Relaxed point defects in Zn2GeSiAs4 (I-4)

Each is one defect in a periodic cell, named by the atoms that it adds and removes. Nearby atoms may have rearranged, and its site needn't be the most stable one. Unless it was free, the lattice is the bulk crystal's, which may come from another functional.

Zn in place of one Ge atom (As24Ge5Si6Zn13, charge -1, atomic moments summing to 0.6 μB), relaxed in r2SCAN:
48
Lattice="2.8198 -8.4593 -5.5305 2.8198 8.4593 -5.5305 8.4593 -2.8198 5.5305" pbc="T T T"
Zn 5.634 -0.002 -11.041
Zn 5.682 -2.814 -8.305
Si 8.456 -0.046 -8.304
Zn 5.598 2.811 -8.296
As 4.207 -4.26 -6.951
As 7.058 -1.343 -6.977
As 4.212 1.343 -6.966
Zn 8.411 -2.784 -5.557
Ge 5.647 -5.647 -5.538
Zn 2.839 -2.806 -5.503
Zn 5.641 -0.008 -5.498
Ge 11.261 0.004 -5.529
Zn 2.859 2.781 -5.545
Zn 8.455 2.78 -5.471
Ge 5.652 5.617 -5.525
As 4.275 -7.085 -4.119
As 6.998 -4.178 -4.125
As 12.639 -4.183 -4.099
As 4.289 -1.456 -4.135
As 9.864 -1.43 -4.138
As 6.988 1.439 -4.12
As 4.287 4.165 -4.123
Zn 8.447 -5.628 -2.77
Si 5.578 -2.832 -2.767
Si 11.261 -2.776 -2.76
Zn 2.843 -0.065 -2.774
Zn 8.445 0.044 -2.771
Si 5.691 2.811 -2.765
Si 11.278 2.814 -2.748
As 9.903 -9.827 -1.409
As 7.007 -7.091 -1.427
As 4.265 -4.24 -1.394
As 9.9 -4.189 -1.417
As 1.376 -1.455 -1.386
As 7.022 -1.472 -1.439
As 9.904 1.441 -1.388
As 4.266 1.45 -1.437
As 7.014 4.216 -1.388
Ge 8.463 -2.818 0.004
Zn 5.654 -0.003 -0.041
Ge 8.46 2.837 0.016
As 9.819 -6.999 1.395
As 7.093 -4.265 1.417
As 4.222 -1.373 1.381
As 9.85 -1.384 1.421
As 7.082 1.371 1.404
Zn 5.637 -2.815 2.765
Si 8.467 0 2.763

Si in place of one Zn atom (As24Ge6Si7Zn11, charge +2), relaxed in r2SCAN:
48
Lattice="2.8198 -8.4593 -5.5305 2.8198 8.4593 -5.5305 8.4593 -2.8198 5.5305" pbc="T T T"
Zn 5.692 -2.822 -8.28
Si 8.447 -0.058 -8.287
Zn 5.576 2.838 -8.287
As 4.19 -4.253 -6.954
As 7.073 -1.384 -6.904
As 4.201 1.372 -6.925
Ge 5.647 -5.626 -5.589
Zn 8.443 -2.859 -5.515
Ge 5.628 -0.001 -5.513
Ge 11.243 0.002 -5.483
Zn 2.835 2.831 -5.532
Zn 8.439 2.806 -5.549
Ge 5.658 5.628 -5.479
As 4.228 -7.089 -4.139
As 6.977 -4.223 -4.1
As 12.685 -4.186 -4.135
As 4.247 -1.453 -4.114
As 9.878 -1.461 -4.112
As 7.015 1.439 -4.123
As 4.266 4.189 -4.108
Zn 8.457 -5.636 -2.771
Si 5.622 -2.819 -2.769
Si 11.281 -2.778 -2.763
Zn 2.839 0.042 -2.784
Zn 8.435 -0.005 -2.769
Si 5.646 2.804 -2.778
Si 11.219 2.827 -2.788
Zn 8.456 5.575 -2.774
As 9.915 -9.858 -1.393
As 7.015 -7.101 -1.437
As 4.236 -4.186 -1.427
As 9.917 -4.2 -1.441
As 7.009 -1.454 -1.413
As 1.37 -1.419 -1.398
As 4.277 1.439 -1.41
As 9.908 1.423 -1.429
As 7.006 4.175 -1.404
Ge 8.469 2.79 -0.051
Zn 11.276 -5.626 -0.011
Ge 8.474 -2.816 -0.033
Si 0.001 -0.005 -0.004
Zn 5.668 0.012 0.006
As 9.825 -6.984 1.411
As 7.081 -4.259 1.364
As 4.224 -1.369 1.431
As 9.851 -1.381 1.385
As 7.107 1.385 1.435
Si 8.514 -0.007 2.739

Si in place of one Zn atom (As24Ge6Si7Zn11, charge +1, atomic moments summing to 0.5 μB), relaxed in r2SCAN:
48
Lattice="2.8198 -8.4593 -5.5305 2.8198 8.4593 -5.5305 8.4593 -2.8198 5.5305" pbc="T T T"
Zn 5.708 -2.819 -8.309
Si 8.423 -0.03 -8.312
Zn 5.574 2.828 -8.309
As 4.195 -4.248 -6.973
As 7.075 -1.373 -6.915
As 4.202 1.372 -6.919
Ge 5.635 -5.634 -5.596
Zn 8.462 -2.841 -5.529
Ge 5.625 -0.01 -5.506
Zn 2.839 2.833 -5.516
Zn 8.442 2.811 -5.503
As 4.19 -7.109 -4.184
As 6.995 -4.216 -4.142
As 12.699 -4.163 -4.149
As 4.244 -1.469 -4.104
As 9.885 -1.437 -4.123
As 7.011 1.43 -4.103
As 4.304 4.185 -4.115
Zn 8.446 -5.627 -2.774
Si 5.637 -2.848 -2.777
Si 11.285 -2.764 -2.782
Zn 2.813 0.013 -2.769
Zn 8.44 -0.019 -2.754
Si 5.643 2.799 -2.761
Si 11.239 2.847 -2.758
Zn 8.489 5.62 -2.729
As 6.928 -7.025 -1.458
As 4.302 -4.267 -1.444
As 9.924 -4.195 -1.447
As 7.002 -1.468 -1.407
As 4.271 1.422 -1.405
As 9.911 1.426 -1.419
As 7.02 4.175 -1.405
As 9.908 -9.812 -1.331
As 1.392 -1.453 -1.339
Ge 8.373 -8.382 -0.008
Zn 11.267 -5.641 -0.007
Ge 2.904 -2.879 0.001
Ge 8.471 -2.826 -0.024
Zn 5.651 -0.011 0.023
Ge 8.472 2.794 -0.035
As 9.797 -6.973 1.423
As 7.08 -4.25 1.397
As 9.849 -1.383 1.39
As 7.101 1.375 1.439
As 4.216 -1.383 1.454
Si 8.497 -0.021 2.753
Si 8.449 -2.832 5.447

Ge in place of one Zn atom (As24Ge7Si6Zn11, charge +2), relaxed in r2SCAN:
48
Lattice="2.8198 -8.4593 -5.5305 2.8198 8.4593 -5.5305 8.4593 -2.8198 5.5305" pbc="T T T"
Zn 5.694 -2.835 -8.275
Si 8.459 -0.054 -8.283
Zn 5.574 2.849 -8.272
As 4.191 -4.259 -6.947
As 7.075 -1.381 -6.912
As 4.199 1.368 -6.927
Ge 5.659 -5.623 -5.582
Zn 8.448 -2.849 -5.519
Ge 5.631 -0.002 -5.518
Ge 11.243 0.01 -5.488
Zn 2.83 2.826 -5.534
Zn 8.44 2.804 -5.544
Ge 5.66 5.621 -5.485
Ge 2.822 8.453 -5.53
As 4.26 -7.052 -4.099
As 6.986 -4.212 -4.104
As 12.649 -4.225 -4.1
As 4.251 -1.45 -4.117
As 9.883 -1.457 -4.114
As 7.014 1.437 -4.123
As 4.266 4.184 -4.113
Zn 8.455 -5.631 -2.771
Si 5.625 -2.817 -2.77
Si 11.27 -2.782 -2.757
Zn 2.846 0.049 -2.792
Zn 8.438 -0.005 -2.77
Si 5.645 2.804 -2.78
Si 11.221 2.815 -2.793
Zn 8.45 5.57 -2.788
As 9.88 -9.832 -1.427
As 7.017 -7.096 -1.431
As 4.246 -4.185 -1.42
As 9.909 -4.2 -1.431
As 7.01 -1.453 -1.414
As 1.402 -1.45 -1.434
As 4.281 1.438 -1.409
As 9.905 1.424 -1.425
As 7.003 4.179 -1.408
Ge 8.454 2.789 -0.052
Zn 11.278 -5.626 -0.01
Ge 8.469 -2.815 -0.028
Zn 5.666 0.007 0.005
As 9.827 -6.988 1.407
As 7.084 -4.265 1.367
As 4.22 -1.371 1.424
As 9.844 -1.379 1.389
As 7.097 1.385 1.431
Si 8.508 0.001 2.736

Ge in place of one Zn atom (As24Ge7Si6Zn11, charge +1, atomic moments summing to 0.6 μB), relaxed in r2SCAN:
48
Lattice="2.8198 -8.4593 -5.5305 2.8198 8.4593 -5.5305 8.4593 -2.8198 5.5305" pbc="T T T"
Zn 5.695 -2.84 -8.272
Si 8.462 -0.035 -8.294
Zn 5.596 2.828 -8.29
As 4.195 -4.259 -6.948
As 7.089 -1.374 -6.923
As 4.196 1.368 -6.928
Ge 5.645 -5.632 -5.563
Zn 8.458 -2.832 -5.518
Ge 5.638 -0.004 -5.525
Ge 11.239 0.037 -5.521
Zn 2.819 2.815 -5.522
Zn 8.452 2.806 -5.518
Ge 5.689 5.588 -5.518
As 4.268 -7.072 -4.108
As 6.998 -4.198 -4.118
As 4.257 -1.448 -4.124
As 9.898 -1.441 -4.119
As 7.012 1.437 -4.112
As 4.274 4.183 -4.123
As 12.614 -4.247 -4.045
Zn 8.45 -5.629 -2.772
Si 5.63 -2.824 -2.773
Zn 2.851 0.04 -2.791
Zn 8.45 -0.003 -2.762
Si 5.643 2.811 -2.773
Si 11.265 2.802 -2.785
Zn 8.444 5.619 -2.77
Si 11.259 -2.796 -2.748
As 1.482 -1.523 -1.455
As 9.842 -9.75 -1.447
As 6.991 -7.07 -1.426
As 4.282 -4.228 -1.424
As 9.891 -4.187 -1.414
As 7.009 -1.456 -1.412
As 4.275 1.446 -1.407
As 9.91 1.438 -1.411
As 7.006 4.193 -1.412
Ge 11.263 5.595 -0.05
Zn 11.277 -5.625 -0.017
Ge 8.447 -2.821 -0.002
Zn 5.649 -0.007 -0.004
Ge 8.447 2.807 -0.031
As 9.832 -7.006 1.394
As 7.081 -4.265 1.419
As 4.205 -1.38 1.406
As 9.823 -1.375 1.412
As 7.077 1.386 1.407
Si 8.471 0.029 2.734

As in place of one Si atom (As49Ge12Si11Zn24, charge +1), relaxed in r2SCAN:
96
Lattice="-8.4593 -8.4593 -5.5305 8.4593 -8.4593 -5.5305 5.6395 -5.6395 11.0609" pbc="T T T"
As 1.454 -15.547 -9.656
Zn 0.001 -14.106 -8.312
As 1.452 -18.304 -6.951
As 1.441 -12.649 -6.964
As -4.192 -12.651 -6.939
Zn 2.843 -14.061 -5.571
Ge 0.024 -11.257 -5.555
Ge 5.645 -11.276 -5.537
Zn -2.818 -8.458 -5.526
Zn 2.824 -8.465 -5.531
As 1.429 -15.513 -4.187
As -1.422 -12.687 -4.184
As 4.27 -18.368 -4.125
As 4.279 -12.726 -4.128
As -4.27 -9.835 -4.127
As 1.375 -9.839 -4.114
As 7.013 -9.838 -4.125
As -1.37 -7.086 -4.119
As 4.267 -7.083 -4.124
As 0.004 -14.101 -2.764
Si 5.646 -14.098 -2.765
Zn -2.833 -11.26 -2.75
Zn 2.851 -11.272 -2.786
Zn 8.454 -11.288 -2.772
Si -5.64 -8.46 -2.766
Si 0.003 -8.456 -2.762
Si 5.637 -8.465 -2.777
Zn -2.818 -5.641 -2.764
Zn 2.821 -5.644 -2.765
Zn 2.837 -16.936 -2.747
As 4.266 -21.118 -1.412
As 4.272 -15.474 -1.414
As 1.416 -12.675 -1.353
As 7.018 -12.73 -1.413
As -1.376 -9.826 -1.413
As 4.275 -9.834 -1.407
As -4.261 -7.098 -1.415
As 1.376 -7.088 -1.411
As 7.019 -7.098 -1.43
As -1.372 -4.195 -1.41
Zn 0.044 -16.951 0.034
Zn 5.647 -16.925 0.003
Ge 2.846 -14.121 0.023
Ge 8.46 -14.101 -0.003
Zn -0.034 -11.255 0.03
Zn 5.649 -11.285 0.001
Ge -2.819 -8.458 0.005
Ge 2.82 -8.463 -0.007
Ge 8.442 -8.487 -0.025
Zn 5.624 -5.685 -0.03
Zn 0.001 -5.643 0.002
Ge 2.819 -2.823 0.001
Zn 0.005 -0.004 0
As 4.191 -18.298 1.406
As 1.456 -15.542 1.427
As 7.091 -15.543 1.405
As -1.45 -12.656 1.428
As 4.2 -12.651 1.416
As 9.832 -12.659 1.405
As 1.456 -9.903 1.41
As 7.09 -9.906 1.417
As -1.446 -7.018 1.411
As 4.184 -7.02 1.41
As 1.451 -4.266 1.409
Si 2.83 -16.927 2.773
Si 8.466 -16.915 2.757
Zn 0.005 -14.099 2.781
Zn 5.652 -14.1 2.766
Zn 11.273 -14.1 2.768
Si -2.823 -11.275 2.779
Si 2.822 -11.279 2.771
Si 8.465 -11.286 2.766
Zn -0.001 -8.46 2.766
Zn 5.617 -8.473 2.75
Si 2.816 -5.641 2.767
As 9.834 -15.552 4.117
As 4.193 -15.54 4.116
As 7.089 -12.651 4.123
As 1.45 -12.649 4.123
As -1.44 -9.908 4.118
As 4.193 -9.91 4.127
As 9.841 -9.917 4.116
As 1.447 -7.014 4.119
As 4.2 -4.272 4.114
As 7.053 -7.069 4.182
Ge 0.002 -11.279 5.529
Ge 5.64 -11.284 5.531
Ge 11.285 -11.287 5.529
Zn 2.813 -8.464 5.534
Zn 2.822 -2.828 5.531
Ge 5.622 -5.623 5.557
As 1.371 -9.842 6.941
As 7.005 -9.838 6.943
As 4.262 -7.092 6.944
Si 5.64 -8.459 8.303
As 7.018 -7.091 9.649

As in place of one Ge atom (As49Ge11Si12Zn24, charge +1), relaxed in r2SCAN:
96
Lattice="-8.4593 -8.4593 -5.5305 8.4593 -8.4593 -5.5305 5.6395 -5.6395 11.0609" pbc="T T T"
As 1.451 -15.543 -9.668
Zn 0.041 -14.091 -8.305
As 1.456 -18.311 -6.962
As -4.194 -12.654 -6.946
As 1.453 -12.641 -6.939
Zn 2.835 -14.09 -5.552
Ge -5.638 -11.278 -5.531
Ge 0.005 -11.269 -5.531
Ge 5.633 -11.289 -5.544
Zn -2.821 -8.456 -5.522
Zn 2.828 -8.46 -5.528
As 4.281 -18.36 -4.124
As 1.388 -15.466 -4.105
As -1.37 -12.715 -4.125
As 4.264 -12.722 -4.115
As -4.273 -9.841 -4.112
As 1.37 -9.825 -4.119
As 7.005 -9.839 -4.136
As -1.369 -7.079 -4.122
As 4.274 -7.073 -4.113
Zn 2.834 -16.944 -2.757
Si -0.023 -14.086 -2.752
Si 5.638 -14.102 -2.768
Zn -2.818 -11.276 -2.761
Zn 2.813 -11.274 -2.771
Zn 8.425 -11.289 -2.778
Si 0 -8.45 -2.762
Si 5.63 -8.481 -2.777
Si -5.629 -8.434 -2.777
Zn -2.816 -5.636 -2.771
Zn 2.812 -5.638 -2.762
As 4.268 -21.111 -1.416
As -1.373 -15.466 -1.395
As 4.26 -15.471 -1.415
As 1.381 -12.731 -1.42
As 7.012 -12.736 -1.41
As -1.371 -9.83 -1.415
As 4.26 -9.832 -1.41
As -4.256 -7.087 -1.413
As 1.374 -7.082 -1.408
As 7.007 -7.068 -1.431
As -1.37 -4.196 -1.413
Ge 2.832 -19.741 0.002
Zn 0.005 -16.917 0.016
Zn 5.636 -16.926 0.002
Ge -2.824 -14.091 0.01
Ge 2.825 -14.097 0
Ge 8.458 -14.108 -0.002
Zn -5.625 -11.288 0.024
Zn 0 -11.28 -0.003
Zn 5.629 -11.292 -0.016
Ge -2.81 -8.458 -0.003
Ge 2.813 -8.457 -0.002
As 8.46 -8.461 -0.003
Zn 0.002 -5.636 0.009
Zn 5.628 -5.628 0.019
As 4.192 -18.303 1.423
As 1.458 -15.538 1.413
As 7.083 -15.543 1.409
As -1.443 -12.656 1.41
As 4.195 -12.654 1.417
As 9.832 -12.662 1.407
As 1.45 -9.907 1.406
As 7.068 -9.907 1.43
As -1.447 -7.015 1.411
As 4.18 -7.01 1.407
As 1.452 -4.253 1.418
Si 2.823 -16.917 2.771
Si 8.465 -16.914 2.759
Zn 0.004 -14.099 2.767
Zn 5.64 -14.103 2.772
Zn 11.285 -14.104 2.767
Si -2.812 -11.281 2.767
Si 2.82 -11.277 2.767
Si 8.487 -11.286 2.778
Zn -0.001 -8.463 2.762
Zn 5.628 -8.419 2.782
Si 2.816 -5.633 2.773
As 4.191 -15.545 4.125
As 9.835 -15.545 4.115
As 1.448 -12.65 4.12
As 7.087 -12.644 4.116
As -1.447 -9.904 4.115
As 4.207 -9.91 4.109
As 9.839 -9.904 4.13
As 1.446 -7.015 4.116
As 4.196 -4.262 4.116
Ge 0.004 -11.269 5.52
Ge 5.644 -11.276 5.532
Zn 2.828 -8.462 5.525
As 1.374 -9.835 6.936
As 7.009 -9.833 6.942
As 4.269 -7.086 6.938
Si 5.64 -8.457 8.298
As 7.021 -7.092 9.645
Zn 5.643 -5.647 11.05
